Relaxed surfaces of MnAl3Ti4 (P4/mmm)

Miller indices refer to the conventional cell with roughly a = 5.7 Å, c = 3.8 Å. A slab's termination, or an adsorbate's site, needn't be the most stable one. Unless it was free, the lattice is the bulk crystal's, which may come from another functional.

A (001) slab (9 Al, 3 Mn and 12 Ti atoms, net moment 2.6 μB), relaxed in r2SCAN with the first 8 atoms held:
24
Lattice="5.6175 0 0 0 5.6175 0 0 0 24.9587" pbc="T T F"
Mn 0 0 11.453
Al 2.809 0 11.453
Al 0 2.809 11.453
Al 2.809 2.809 11.453
Ti 1.387 1.387 13.505
Ti 4.231 1.387 13.505
Ti 1.387 4.231 13.505
Ti 4.231 4.231 13.505
Mn 0 0 7.419
Al 2.809 2.809 7.449
Al 2.809 0 7.48
Al 0 2.809 7.48
Ti 1.4 1.4 9.412
Ti 4.217 1.4 9.412
Ti 1.4 4.217 9.412
Ti 4.217 4.217 9.412
Al 2.809 0 15.494
Al 0 2.809 15.494
Al 2.809 2.809 15.483
Mn 0 0 15.579
Ti 1.408 1.408 17.394
Ti 4.209 1.408 17.394
Ti 1.408 4.209 17.394
Ti 4.209 4.209 17.394
